Relaxed point defects in Cu2CdGeTe3S (Cm)

Each is one defect in a periodic cell, named by the atoms that it adds and removes. Nearby atoms may have rearranged, and its site needn't be the most stable one. Unless it was free, the lattice is the bulk crystal's, which may come from another functional.

One S vacancy (Cd6Cu12Ge6S5Te18, charge -2), loosely relaxed in r2SCAN+rVV10:
47
Lattice="4.1187 8.4769 -5.7655 4.3263 8.4769 5.7632 8.445 -8.4769 -0.0023" pbc="T T T"
S 8.243 4.209 -4.489
Cd 5.426 8.423 -3.897
Ge 10.947 0.047 -3.258
Cd 10.431 4.165 -3.063
Ge 6.453 4.294 -3.03
Te 6.3 6.457 -1.574
Te 6.303 10.505 -1.614
Te 10.542 -1.94 -1.407
Te 2.125 2.018 -1.433
Te 10.526 1.962 -1.382
Te 6.338 2.262 -1.362
Te 10.577 6.44 -1.445
Te 10.52 10.543 -1.405
Te 6.303 -2.225 -1.325
Te 14.83 6.275 -1.296
Cu 12.72 2.335 -0.064
Cu 4.255 6.121 -0.061
Cu 8.398 6.64 -0.095
Cu 12.643 6.132 0.03
Cu 8.331 10.428 -0.043
Cu 12.628 10.769 0.034
Cu 8.512 -6.874 0.086
Cu 4.185 -2.304 0.109
Cu 8.45 -1.987 0.059
Cu 8.449 1.899 0.083
Cu 4.223 2.268 0.057
Cu 8.553 15.33 0.059
Te 8.741 4.28 1.135
Te 4.482 8.471 1.127
Te 8.675 12.852 1.105
Te 8.738 -4.395 1.159
S 4.165 4.231 1.214
S 12.625 4.193 1.239
S 8.429 8.502 1.206
Te 12.863 8.455 1.188
Te 4.389 -0.001 1.297
S 8.422 -0.047 1.258
Cd 6.336 4.245 2.606
Ge 6.591 0.02 2.697
Cd 10.563 -0.02 2.685
Ge 2.411 4.213 2.75
Cd 14.755 4.31 2.717
Ge 6.625 8.493 2.656
Cd 10.538 8.478 2.723
Ge 10.853 4.221 2.758
Te 6.479 6.474 4.301
Te 10.7 2.158 4.476

One Te vacancy (Cd6Cu12Ge6S6Te17, charge -2), relaxed in r2SCAN+rVV10:
47
Lattice="4.1187 8.4769 -5.7655 4.3263 8.4769 5.7632 8.445 -8.4769 -0.0023" pbc="T T T"
S 12.472 -0.024 -4.631
S 8.324 4.22 -4.522
Ge 6.526 4.259 -3.198
Cd 6.159 8.458 -3.234
Ge 10.735 0.478 -3.085
Te 10.557 6.062 -1.722
Te 10.531 -1.738 -1.471
Te 6.482 2.234 -1.513
Te 6.336 6.254 -1.489
Te 14.717 6.259 -1.461
Te 10.539 10.435 -1.463
Te 6.243 10.711 -1.518
Te 6.305 -2.167 -1.412
Te 2.125 2.126 -1.445
Cd 10.568 2.839 -1.431
Cu 8.573 6.566 -0.182
Cu 4.327 2.349 -0.091
Cu 4.171 6.15 -0.107
Cu 12.511 6.159 -0.099
Cu 8.375 10.362 -0.106
Cu 8.388 15.012 -0.053
Cu 8.461 -6.497 0.014
Cu 4.158 -2.363 0.007
Cu 8.453 -1.957 0.009
Cu 12.627 10.828 -0.015
Cu 8.468 2.037 0.142
Cu 12.752 2.41 0.132
Te 12.92 8.465 1.046
Te 4.484 0.021 1.085
S 8.386 8.439 1.105
Te 4.434 8.508 1.058
Te 8.658 12.687 1.065
S 8.39 0.028 1.168
S 4.165 4.252 1.167
Te 8.636 4.345 1.207
Te 8.533 -4.233 1.263
S 12.613 4.316 1.268
Cd 10.546 8.472 2.533
Cd 10.517 0.036 2.631
Ge 2.317 4.278 2.573
Ge 6.603 8.57 2.621
Ge 6.603 -0.137 2.684
Cd 6.236 4.244 2.711
Ge 10.801 4.293 2.713
Cd 14.792 4.46 2.716
Te 10.66 2.259 4.335
Te 6.409 6.539 4.306

One Te vacancy (Cd6Cu12Ge6S6Te17, charge -1, atomic moments summing to 0.7 μB), relaxed in r2SCAN+rVV10:
47
Lattice="4.1187 8.4769 -5.7655 4.3263 8.4769 5.7632 8.445 -8.4769 -0.0023" pbc="T T T"
S 12.428 -0.001 -4.585
S 8.339 4.221 -4.502
Ge 6.528 4.263 -3.2
Cd 6.152 8.446 -3.241
Ge 10.685 0.399 -3.041
Te 10.559 6.173 -1.65
Te 10.509 -1.794 -1.45
Te 6.458 2.238 -1.52
Cd 10.632 2.824 -1.525
Te 6.322 6.25 -1.49
Te 14.738 6.263 -1.461
Te 10.537 10.444 -1.47
Te 6.281 10.708 -1.546
Te 6.295 -2.177 -1.415
Te 2.106 2.108 -1.431
Cu 8.527 6.608 -0.171
Cu 4.303 2.345 -0.089
Cu 4.168 6.153 -0.102
Cu 12.554 6.188 -0.077
Cu 8.381 10.374 -0.098
Cu 8.442 -6.492 0.04
Cu 4.152 -2.375 0.005
Cu 8.427 -1.977 0.03
Cu 12.622 10.844 -0.018
Cu 8.393 15.039 -0.034
Cu 8.44 2.013 0.112
Cu 12.844 2.42 0.12
Te 4.477 0.01 1.066
Te 8.703 4.325 1.128
Te 4.442 8.509 1.059
S 8.377 8.464 1.126
Te 12.921 8.496 1.055
Te 8.66 12.7 1.068
S 8.384 0.011 1.176
S 4.162 4.252 1.159
S 12.608 4.317 1.237
Te 8.524 -4.24 1.293
Cd 10.538 8.465 2.544
Cd 10.522 0.036 2.636
Ge 2.325 4.288 2.573
Ge 6.593 8.563 2.638
Ge 6.581 -0.101 2.661
Cd 6.269 4.237 2.655
Ge 10.82 4.284 2.713
Cd 14.792 4.413 2.696
Te 10.656 2.258 4.337
Te 6.408 6.517 4.296

One Ge vacancy (Cd6Cu12Ge5S6Te18, charge -4), loosely relaxed in r2SCAN+rVV10:
47
Lattice="4.1187 8.4769 -5.7655 4.3263 8.4769 5.7632 8.445 -8.4769 -0.0023" pbc="T T T"
S 12.419 0.018 -4.483
S 8.271 4.188 -4.548
Cd 6.037 8.508 -3.187
Ge 6.49 4.236 -3.076
Cd 10.417 4.034 -2.997
Te 10.627 -1.777 -1.531
Te 10.58 1.81 -1.501
Te 2.098 2.069 -1.462
Te 10.55 6.417 -1.496
Te 6.336 -2.189 -1.402
Te 6.354 2.185 -1.442
Te 6.311 6.266 -1.421
Te 10.54 10.519 -1.423
Te 6.301 10.728 -1.404
Te 14.717 6.292 -1.346
Cu 8.57 -1.938 -0.074
Cu 8.477 -6.615 0.048
Cu 4.199 -2.35 0.01
Cu 8.518 1.9 -0.043
Cu 4.222 2.29 -0.031
Cu 12.548 2.384 -0.018
Cu 4.115 6.099 -0.028
Cu 8.449 6.546 -0.038
Cu 8.407 10.397 -0.001
Cu 12.564 6.247 0.092
Cu 12.651 10.683 0.056
Cu 8.412 15.103 0.077
Te 8.669 -4.241 1.138
Te 8.677 4.233 1.132
Te 4.478 8.471 1.091
Te 8.678 12.722 1.135
Te 4.451 -0.01 1.181
S 8.394 -0.028 1.176
S 4.157 4.187 1.226
S 8.37 8.453 1.189
S 12.595 4.27 1.256
Te 13.038 8.471 1.269
Cd 10.617 8.456 2.477
Cd 10.533 0.002 2.637
Ge 6.625 0.008 2.681
Ge 10.802 4.249 2.711
Ge 2.349 4.281 2.7
Cd 6.304 4.272 2.651
Ge 6.583 8.497 2.682
Cd 14.732 4.442 2.797
Te 10.665 2.216 4.376
Te 6.405 6.486 4.355

One Ge vacancy (Cd6Cu12Ge5S6Te18, charge -2, atomic moments summing to 1.5 μB), relaxed in r2SCAN+rVV10:
47
Lattice="4.1187 8.4769 -5.7655 4.3263 8.4769 5.7632 8.445 -8.4769 -0.0023" pbc="T T T"
S 12.362 0.006 -4.481
S 8.281 4.198 -4.508
Cd 6.029 8.5 -3.248
Ge 6.478 4.234 -3.065
Cd 10.438 4.022 -3
Te 10.563 -1.774 -1.487
Te 10.6 1.716 -1.516
Te 2.097 2.094 -1.451
Te 10.552 6.416 -1.455
Te 6.317 10.706 -1.45
Te 6.314 -2.193 -1.396
Te 6.367 2.208 -1.412
Te 6.3 6.289 -1.448
Te 14.73 6.284 -1.369
Te 10.546 10.503 -1.4
Cu 8.473 -6.633 0.047
Cu 4.19 -2.359 0.027
Cu 8.519 -1.951 -0.024
Cu 8.564 1.888 -0.043
Cu 4.225 2.316 -0.016
Cu 12.595 2.348 -0.032
Cu 4.134 6.113 -0.046
Cu 8.422 6.553 -0.045
Cu 8.401 10.383 -0.011
Cu 12.578 6.234 0.098
Cu 12.659 10.729 0.051
Cu 8.412 15.121 0.054
Te 8.685 -4.253 1.131
Te 8.683 4.224 1.117
Te 4.498 8.471 1.12
Te 8.692 12.729 1.109
Te 4.455 -0.002 1.171
S 8.379 -0.024 1.212
S 4.162 4.22 1.225
S 12.569 4.239 1.226
S 8.382 8.452 1.192
Te 12.996 8.485 1.242
Cd 10.59 8.478 2.545
Cd 10.54 0.01 2.645
Ge 6.605 0.002 2.69
Ge 2.362 4.282 2.699
Cd 6.32 4.274 2.663
Ge 10.789 4.262 2.707
Cd 14.752 4.439 2.714
Ge 6.612 8.513 2.692
Te 10.671 2.236 4.361
Te 6.415 6.5 4.358

One Ge vacancy (Cd6Cu12Ge5S6Te18, charge -3, atomic moments summing to 0.7 μB), loosely relaxed in r2SCAN+rVV10:
47
Lattice="4.1187 8.4769 -5.7655 4.3263 8.4769 5.7632 8.445 -8.4769 -0.0023" pbc="T T T"
S 12.412 0.024 -4.478
S 8.27 4.163 -4.525
Cd 6.05 8.519 -3.21
Ge 6.482 4.232 -3.069
Cd 10.438 4.002 -3.008
Te 10.593 -1.753 -1.482
Te 10.591 1.733 -1.483
Te 2.106 2.103 -1.458
Te 10.533 6.395 -1.495
Te 6.308 -2.192 -1.402
Te 6.359 2.186 -1.441
Te 6.311 6.279 -1.439
Te 10.541 10.505 -1.424
Te 6.31 10.734 -1.428
Te 14.716 6.3 -1.342
Cu 8.53 -1.94 -0.057
Cu 8.484 -6.608 0.047
Cu 4.192 -2.375 0.035
Cu 8.526 1.888 -0.041
Cu 4.231 2.303 -0.025
Cu 12.555 2.374 -0.029
Cu 4.145 6.123 -0.032
Cu 8.429 6.546 -0.034
Cu 8.407 10.394 -0.011
Cu 12.553 6.237 0.081
Cu 12.645 10.675 0.059
Cu 8.415 15.12 0.07
Te 8.686 -4.232 1.132
Te 8.687 4.222 1.12
Te 4.491 8.488 1.115
Te 8.694 12.73 1.118
Te 4.452 -0.008 1.165
S 8.377 -0.024 1.206
S 4.164 4.214 1.21
S 12.582 4.253 1.245
S 8.37 8.455 1.186
Te 13.026 8.444 1.268
Cd 10.606 8.454 2.486
Cd 10.535 0.007 2.648
Ge 6.601 -0.006 2.687
Ge 10.797 4.247 2.715
Ge 2.371 4.303 2.706
Cd 6.315 4.278 2.652
Cd 14.739 4.465 2.729
Ge 6.6 8.514 2.69
Te 10.662 2.222 4.378
Te 6.416 6.498 4.36

One Ge vacancy (Cd6Cu12Ge5S6Te18, charge -1, atomic moments summing to 0.7 μB), relaxed in r2SCAN+rVV10:
47
Lattice="4.1187 8.4769 -5.7655 4.3263 8.4769 5.7632 8.445 -8.4769 -0.0023" pbc="T T T"
S 12.352 0.014 -4.478
S 8.29 4.185 -4.491
Cd 6.035 8.505 -3.262
Ge 6.477 4.234 -3.064
Cd 10.466 4.027 -3.007
Te 10.577 -1.73 -1.51
Te 10.581 1.692 -1.517
Te 6.296 6.295 -1.456
Te 10.535 6.412 -1.453
Te 6.308 10.704 -1.459
Te 6.314 -2.197 -1.386
Te 2.112 2.11 -1.45
Te 6.367 2.208 -1.415
Te 14.727 6.285 -1.364
Te 10.547 10.494 -1.381
Cu 8.546 -1.959 -0.052
Cu 8.48 -6.636 0.031
Cu 4.194 -2.374 0.04
Cu 8.557 1.87 -0.038
Cu 4.232 2.32 -0.006
Cu 12.575 2.335 -0.045
Cu 4.146 6.125 -0.045
Cu 8.404 6.556 -0.034
Cu 8.396 10.382 -0.01
Cu 12.567 6.233 0.094
Cu 12.659 10.731 0.058
Cu 8.405 15.132 0.061
Te 8.697 -4.255 1.122
Te 8.685 4.214 1.11
Te 4.496 8.475 1.128
Te 8.688 12.736 1.108
Te 4.459 -0.004 1.171
S 8.377 -0.041 1.213
S 4.167 4.231 1.219
S 12.564 4.228 1.216
S 8.378 8.454 1.196
Te 12.989 8.472 1.243
Cd 10.537 0.007 2.648
Cd 10.583 8.472 2.558
Ge 6.61 0 2.692
Ge 2.375 4.292 2.702
Cd 6.327 4.278 2.671
Ge 10.792 4.264 2.708
Cd 14.739 4.457 2.7
Ge 6.611 8.52 2.7
Te 10.666 2.229 4.359
Te 6.418 6.504 4.37

One interstitial S atom (Cd6Cu12Ge6S7Te18, charge -2), relaxed in r2SCAN+rVV10:
49
Lattice="4.1187 8.4769 -5.7655 4.3263 8.4769 5.7632 8.445 -8.4769 -0.0023" pbc="T T T"
S 8.306 4.245 -4.586
S 4.138 8.466 -4.601
Ge 10.708 0.013 -3.269
Cd 10.312 4.14 -3.003
Ge 6.558 4.273 -3.03
Cd 6.138 8.53 -2.969
Te 10.548 -2.018 -1.779
Te 2.156 2.172 -1.465
Te 10.481 6.485 -1.475
Te 6.456 -2.252 -1.368
Te 10.489 1.87 -1.386
Te 6.341 2.202 -1.422
Te 10.48 10.533 -1.419
Te 6.349 10.806 -1.433
Te 6.195 6.267 -1.306
Te 14.765 6.146 -1.035
Cu 8.459 -6.655 -0.134
Cu 4.269 -2.334 -0.065
Cu 12.65 2.304 -0.078
Cu 12.648 10.892 -0.122
Cu 4.235 2.239 0.02
Cu 8.383 6.586 -0.031
Cu 8.376 10.339 0.022
Cu 8.587 15.008 0.041
Cu 8.36 1.861 0.069
Cu 12.478 6.216 0.077
Cu 8.58 -2.088 0.202
Cu 4.101 6.225 0.179
Te 12.877 8.607 1.009
Te 4.315 -0.051 1.146
Te 8.669 4.228 1.086
S 12.477 4.207 1.145
Te 8.849 12.675 1.11
Te 8.502 -4.547 1.245
S 8.544 8.448 1.245
Te 4.64 8.604 1.216
S 10.599 -2.024 1.282
S 8.178 -0.013 1.294
S 4.246 4.091 1.258
Cd 14.752 4.24 2.359
Cd 6.325 4.271 2.647
Ge 2.328 4.506 2.612
Ge 6.427 0.069 2.677
Ge 10.77 4.263 2.655
Cd 10.656 8.428 2.7
Ge 6.75 8.617 2.667
Cd 10.475 -0.124 2.881
Te 10.659 2.23 4.268
Te 6.511 6.539 4.269

One interstitial S atom (Cd6Cu12Ge6S7Te18, charge -1, atomic moments summing to 0.8 μB), relaxed in r2SCAN+rVV10:
49
Lattice="4.1187 8.4769 -5.7655 4.3263 8.4769 5.7632 8.445 -8.4769 -0.0023" pbc="T T T"
S 12.578 0.017 -4.606
S 8.278 4.248 -4.529
Ge 10.697 0.03 -3.284
Cd 10.311 4.154 -2.984
Ge 6.506 4.272 -3.029
Cd 6.15 8.535 -2.99
Te 10.588 -2.028 -1.804
Te 2.151 2.152 -1.492
Te 10.488 6.486 -1.46
Te 6.446 -2.236 -1.358
Te 10.489 1.873 -1.394
Te 6.351 2.232 -1.407
Te 10.484 10.519 -1.416
Te 6.341 10.798 -1.423
Te 6.215 6.273 -1.319
Te 14.783 6.179 -1.069
Cu 8.461 -6.642 -0.157
Cu 12.637 2.312 -0.089
Cu 12.627 10.9 -0.079
Cu 4.276 -2.342 -0.028
Cu 4.225 2.25 -0.003
Cu 8.39 6.575 -0.02
Cu 8.375 10.323 0.02
Cu 8.583 15.033 0.042
Cu 8.377 1.878 0.078
Cu 12.509 6.207 0.06
Cu 8.59 -2.108 0.158
Cu 4.119 6.202 0.183
Te 12.859 8.59 1.013
Te 4.337 -0.039 1.139
Te 8.696 4.238 1.114
S 12.485 4.209 1.144
Te 8.836 12.679 1.079
Te 8.512 -4.524 1.244
S 10.581 -2.059 1.235
Te 4.61 8.598 1.216
S 8.195 -0.01 1.284
S 4.238 4.083 1.27
S 8.514 8.438 1.257
Cd 14.753 4.22 2.338
Ge 2.334 4.483 2.634
Ge 6.441 0.053 2.68
Cd 6.334 4.26 2.654
Ge 10.797 4.253 2.677
Cd 10.633 8.464 2.708
Ge 6.725 8.575 2.681
Cd 10.472 -0.103 2.847
Te 10.636 2.238 4.298
Te 6.521 6.521 4.292

One interstitial Te atom (Cd6Cu12Ge6S6Te19, charge -2), loosely relaxed in r2SCAN+rVV10:
49
Lattice="4.1187 8.4769 -5.7655 4.3263 8.4769 5.7632 8.445 -8.4769 -0.0023" pbc="T T T"
S 12.453 0.142 -4.498
S 8.329 4.223 -4.541
Ge 6.538 4.19 -3.071
Cd 10.501 4.221 -3.148
Ge 10.656 0.053 -3.043
Cd 6.086 8.534 -3.001
Te 6.295 -2.199 -1.465
Te 2.024 2.004 -1.516
Te 6.37 6.249 -1.471
Te 10.627 6.476 -1.465
Te 10.591 -1.999 -1.432
Te 6.327 2.186 -1.422
Te 10.491 10.544 -1.419
Te 6.271 10.714 -1.408
Te 10.532 2.046 -1.343
Te 14.912 5.763 -0.736
Cu 8.07 -6.787 -0.431
Cu 4.132 2.258 -0.094
Cu 8.503 6.619 -0.123
Cu 12.673 10.869 -0.069
Cu 4.25 -2.334 0.036
Cu 8.441 -2.044 -0.04
Cu 8.402 2.023 0.043
Cu 4.272 6.128 -0.027
Cu 8.37 10.471 -0.006
Cu 12.641 2.314 0.093
Cu 8.697 15.191 0.121
Cu 12.574 6.213 0.226
Te 8.367 -4.541 0.727
S 8.007 0.024 0.962
Te 4.253 -0.001 1.138
S 4.182 4.175 1.091
Te 8.611 4.344 1.087
Te 4.601 8.44 1.141
S 8.53 8.506 1.11
Te 12.907 8.583 1.131
Te 8.739 12.783 1.178
S 12.463 4.222 1.313
Ge 10.627 -4.166 2.462
Te 9.597 -1.463 2.474
Ge 6.406 0.058 2.633
Cd 6.19 4.22 2.575
Cd 14.7 4.295 2.599
Ge 6.778 8.507 2.553
Cd 10.566 8.485 2.641
Ge 10.667 4.214 2.725
Cd 12.018 -0.438 3.72
Te 10.294 1.942 3.866
Te 6.549 6.465 4.259

One interstitial Te atom (Cd6Cu12Ge6S6Te19, charge -1, atomic moments summing to 0.7 μB), loosely relaxed in r2SCAN+rVV10:
49
Lattice="4.1187 8.4769 -5.7655 4.3263 8.4769 5.7632 8.445 -8.4769 -0.0023" pbc="T T T"
S 12.45 0.13 -4.486
S 8.293 4.226 -4.53
Cd 10.482 4.207 -3.163
Ge 6.512 4.204 -3.063
Ge 10.65 0.051 -3.045
Cd 6.108 8.513 -3.023
Te 2.019 1.997 -1.509
Te 10.611 6.461 -1.478
Te 10.499 10.528 -1.454
Te 6.299 -2.243 -1.445
Te 10.581 -1.999 -1.445
Te 10.531 2.044 -1.357
Te 6.301 2.208 -1.415
Te 6.354 6.247 -1.449
Te 6.266 10.725 -1.446
Te 14.905 5.802 -0.747
Cu 8.088 -6.765 -0.381
Cu 4.12 2.279 -0.075
Cu 8.502 6.618 -0.112
Cu 8.374 10.448 -0.054
Cu 4.237 -2.338 0.034
Cu 8.433 -2.044 -0.023
Cu 8.394 2.022 0.012
Cu 4.252 6.131 -0.018
Cu 12.636 10.859 -0.033
Cu 12.646 2.317 0.064
Cu 8.7 15.198 0.102
Cu 12.552 6.206 0.213
Te 8.451 -4.529 0.781
S 8.026 0.03 0.958
Te 4.281 -0.002 1.127
S 4.104 4.192 1.124
Te 8.617 4.334 1.087
Te 4.617 8.455 1.125
S 8.54 8.511 1.116
Te 12.897 8.566 1.133
Te 8.746 12.766 1.138
S 12.478 4.212 1.3
Te 9.644 -1.476 2.45
Ge 10.626 -4.145 2.515
Ge 6.428 0.035 2.624
Cd 6.182 4.222 2.56
Cd 14.724 4.279 2.597
Ge 6.785 8.508 2.552
Ge 10.681 4.2 2.703
Cd 10.576 8.47 2.673
Cd 12.033 -0.382 3.712
Te 10.302 1.986 3.942
Te 6.546 6.462 4.246

One interstitial Cd atom (Cd7Cu12Ge6S6Te18, charge +1, atomic moments summing to 0.7 μB), relaxed in r2SCAN+rVV10:
49
Lattice="4.1187 8.4769 -5.7655 4.3263 8.4769 5.7632 8.445 -8.4769 -0.0023" pbc="T T T"
S 8.23 4.21 -4.493
S 12.515 -0.029 -4.442
Cd 10.41 4.209 -3.141
Ge 10.695 0.009 -3.016
Ge 6.438 4.279 -3.04
Cd 6.223 8.484 -3.013
Te 10.63 6.439 -1.494
Te 10.601 10.544 -1.485
Te 6.268 -2.235 -1.404
Te 10.541 -2.022 -1.418
Te 10.507 2.035 -1.403
Te 2.164 2.056 -1.411
Te 6.276 2.246 -1.43
Te 14.711 6.283 -1.425
Te 6.316 10.724 -1.357
Te 6.307 6.261 -1.337
Cu 8.394 -1.937 -0.06
Cu 8.516 6.526 -0.102
Cu 8.493 10.396 -0.085
Cu 8.363 1.954 -0.021
Cu 12.607 2.312 0.022
Cu 8.467 14.984 0.037
Cu 8.429 -6.534 0.099
Cu 4.204 -2.343 0.108
Cu 4.223 2.315 0.08
Cu 4.162 6.147 0.056
Cu 12.625 6.154 0.077
Cu 12.618 10.795 0.057
S 8.724 8.453 1.022
Te 8.697 -4.212 1.138
S 8.182 -0.007 1.096
Te 8.712 4.25 1.086
Te 12.972 8.479 1.122
Te 8.675 12.682 1.129
Te 4.41 -0.007 1.156
S 4.139 4.229 1.249
S 12.585 4.218 1.231
Te 4.359 8.478 1.16
Cd 10.201 0.022 2.515
Ge 6.908 8.507 2.47
Cd 6.316 4.275 2.595
Cd 14.727 4.257 2.642
Ge 6.514 0.015 2.688
Ge 2.369 4.222 2.704
Ge 10.799 4.263 2.673
Cd 10.648 8.477 2.682
Cd 4.314 8.489 4.046
Te 10.601 2.229 4.344
Te 6.532 6.456 4.316

S in place of one Cu atom (Cd6Cu11Ge6S7Te18, charge +1), loosely relaxed in r2SCAN+rVV10:
48
Lattice="4.1187 8.4769 -5.7655 4.3263 8.4769 5.7632 8.445 -8.4769 -0.0023" pbc="T T T"
S 12.083 1.453 -4.879
S 8.307 4.208 -4.574
S 4.009 7.974 -4.243
Cd 10.509 4.229 -3.206
Ge 6.526 4.239 -3.106
Cd 6.371 8.453 -3.044
Ge 10.567 -0.075 -2.924
Te 6.33 -2.142 -1.463
Te 6.305 2.227 -1.461
Te 14.742 6.264 -1.457
Te 10.562 6.476 -1.505
Te 6.287 10.733 -1.475
Te 1.961 2.033 -1.442
Te 10.525 2.053 -1.404
Te 6.317 6.215 -1.391
Te 10.572 10.531 -1.42
Te 10.524 -2.08 -1.298
Cu 4.121 2.357 -0.129
Cu 8.461 6.594 -0.067
Cu 8.403 10.37 -0.08
Cu 12.734 10.808 -0.082
Cu 8.444 14.888 -0.104
Cu 4.23 -2.351 -0.007
Cu 8.388 -1.712 0.026
Cu 8.395 1.952 -0.013
Cu 12.634 2.341 0
Cu 12.621 6.157 -0.025
Cu 4.224 6.13 0.067
Te 8.756 -4.097 0.995
Te 4.49 0.029 1.045
Te 8.683 4.288 1.086
Te 4.501 8.492 1.093
Te 12.94 8.471 1.078
Te 8.714 12.66 1.119
S 4.159 4.185 1.212
S 12.597 4.257 1.196
S 8.38 8.479 1.17
S 8.408 0.111 1.313
Cd 14.771 4.244 2.636
Ge 2.352 4.272 2.63
Cd 6.307 4.272 2.635
Cd 10.542 8.518 2.558
Ge 6.565 0.066 2.674
Cd 10.615 0.081 2.702
Ge 10.822 4.287 2.655
Ge 6.623 8.559 2.666
Te 6.472 6.51 4.305
Te 10.819 2.319 4.39

S in place of one Ge atom (Cd6Cu12Ge5S7Te18, charge +2), relaxed in r2SCAN+rVV10:
48
Lattice="4.1187 8.4769 -5.7655 4.3263 8.4769 5.7632 8.445 -8.4769 -0.0023" pbc="T T T"
S 12.583 0.008 -4.678
S 8.265 4.233 -4.515
Cd 6.205 8.473 -3.157
Cd 10.465 4.159 -3.12
Ge 6.472 4.261 -3.06
S 10.95 -0.046 -3.027
Te 6.311 -2.178 -1.451
Te 6.325 2.215 -1.458
Te 10.507 1.941 -1.365
Te 2.122 2.054 -1.419
Te 6.266 6.274 -1.409
Te 14.755 6.254 -1.397
Te 10.526 6.427 -1.433
Te 10.512 10.473 -1.369
Te 6.299 10.685 -1.435
Te 10.508 -1.994 -1.301
Cu 8.421 -6.556 -0.065
Cu 4.235 -2.341 0.041
Cu 4.225 2.321 -0.002
Cu 12.617 2.31 0.006
Cu 12.607 6.168 0.027
Cu 8.396 6.568 -0.03
Cu 8.379 10.39 0.014
Cu 12.608 10.807 0.034
Cu 8.499 15.033 -0.042
Cu 8.358 -1.912 0.061
Cu 8.374 1.899 0.054
Cu 4.162 6.1 0.05
Te 12.804 8.488 1.012
Te 8.741 -4.237 1.092
Te 4.49 0.001 1.13
Te 8.733 4.235 1.077
Te 4.473 8.462 1.149
Te 8.683 12.725 1.126
S 12.598 4.224 1.207
S 8.326 8.46 1.201
S 8.38 -0.018 1.282
S 4.179 4.189 1.265
Cd 6.355 4.214 2.646
Cd 10.501 8.498 2.573
Ge 6.588 -0.007 2.713
Cd 10.557 0.009 2.689
Ge 2.393 4.246 2.716
Ge 10.828 4.271 2.68
Cd 14.752 4.319 2.657
Ge 6.586 8.506 2.697
Te 10.608 2.27 4.334
Te 6.504 6.459 4.323

S in place of one Ge atom (Cd6Cu12Ge5S7Te18, charge +1, atomic moments summing to 0.7 μB), loosely relaxed in r2SCAN+rVV10:
48
Lattice="4.1187 8.4769 -5.7655 4.3263 8.4769 5.7632 8.445 -8.4769 -0.0023" pbc="T T T"
S 4.194 8.483 -4.666
S 8.266 4.221 -4.525
Cd 10.449 4.152 -3.116
Ge 6.474 4.261 -3.065
Cd 6.234 8.48 -3.133
S 10.96 -0.037 -3.027
Te 6.332 2.219 -1.455
Te 6.315 -2.182 -1.443
Te 10.503 1.94 -1.357
Te 2.13 2.057 -1.429
Te 6.265 6.269 -1.406
Te 14.759 6.259 -1.393
Te 10.517 6.418 -1.441
Te 10.498 10.495 -1.391
Te 6.296 10.7 -1.425
Te 10.512 -1.976 -1.311
Cu 8.433 -6.568 -0.068
Cu 4.234 -2.348 0.035
Cu 4.234 2.317 -0.005
Cu 12.616 2.317 0.013
Cu 12.602 6.159 0.011
Cu 8.392 6.572 -0.031
Cu 8.375 10.392 0.018
Cu 12.606 10.8 0.012
Cu 8.497 15.038 -0.044
Cu 8.369 -1.919 0.064
Cu 8.373 1.893 0.062
Cu 4.158 6.112 0.054
Te 12.796 8.479 1.02
Te 8.731 -4.247 1.106
Te 4.494 -0.004 1.122
Te 8.733 4.238 1.079
Te 4.464 8.468 1.149
Te 8.691 12.724 1.123
S 4.17 4.193 1.25
S 12.599 4.229 1.217
S 8.322 8.461 1.206
S 8.363 -0.022 1.289
Cd 6.345 4.22 2.631
Cd 10.498 8.492 2.573
Ge 6.57 -0.005 2.724
Cd 10.542 0.009 2.687
Ge 2.388 4.249 2.715
Ge 10.824 4.265 2.687
Cd 14.756 4.326 2.657
Ge 6.579 8.5 2.694
Te 10.622 2.263 4.343
Te 6.504 6.454 4.317

Te in place of one Cu atom (Cd6Cu11Ge6S6Te19, charge +1), loosely relaxed in r2SCAN+rVV10:
48
Lattice="4.1187 8.4769 -5.7655 4.3263 8.4769 5.7632 8.445 -8.4769 -0.0023" pbc="T T T"
S 8.143 4.184 -4.582
S 4.012 8.168 -4.463
Cd 6.237 8.42 -3.184
Ge 6.403 4.215 -3.085
Ge 10.688 -0.163 -3.038
Cd 10.151 4.048 -3.026
Te 6.326 10.717 -1.574
Te 10.561 6.38 -1.452
Te 6.304 -2.136 -1.387
Te 10.539 -2.138 -1.396
Te 1.934 1.823 -1.377
Te 6.311 2.216 -1.428
Te 6.335 6.243 -1.445
Te 14.854 6.291 -1.365
Te 10.489 10.439 -1.44
Te 10.55 1.867 -1.34
Cu 8.424 -1.481 -0.175
Cu 4.109 2.278 -0.137
Cu 12.712 2.331 -0.064
Cu 8.455 6.56 -0.06
Cu 8.354 10.31 -0.066
Cu 4.172 -2.348 0.034
Cu 8.382 1.942 0
Cu 4.232 6.108 -0.015
Cu 12.671 6.12 -0.034
Cu 12.564 10.751 -0.029
Cu 8.534 14.846 -0.012
Te 7.899 -5.926 0.839
Te 4.555 8.461 1.037
Te 4.52 -0.021 1.071
S 4.269 4.156 1.122
Te 8.788 4.264 1.081
Te 12.94 8.436 1.085
Te 8.63 12.578 1.148
S 12.697 4.202 1.175
S 8.401 8.43 1.186
S 8.458 0.153 1.366
Te 8.758 -3.421 1.558
Cd 6.402 4.143 2.571
Ge 10.927 4.404 2.611
Cd 10.548 8.51 2.59
Ge 6.593 -0.047 2.695
Cd 10.739 -0.002 2.668
Ge 2.592 4.335 2.658
Ge 6.63 8.413 2.651
Cd 6.317 12.533 2.743
Te 10.522 2.373 4.243
Te 6.473 6.358 4.263
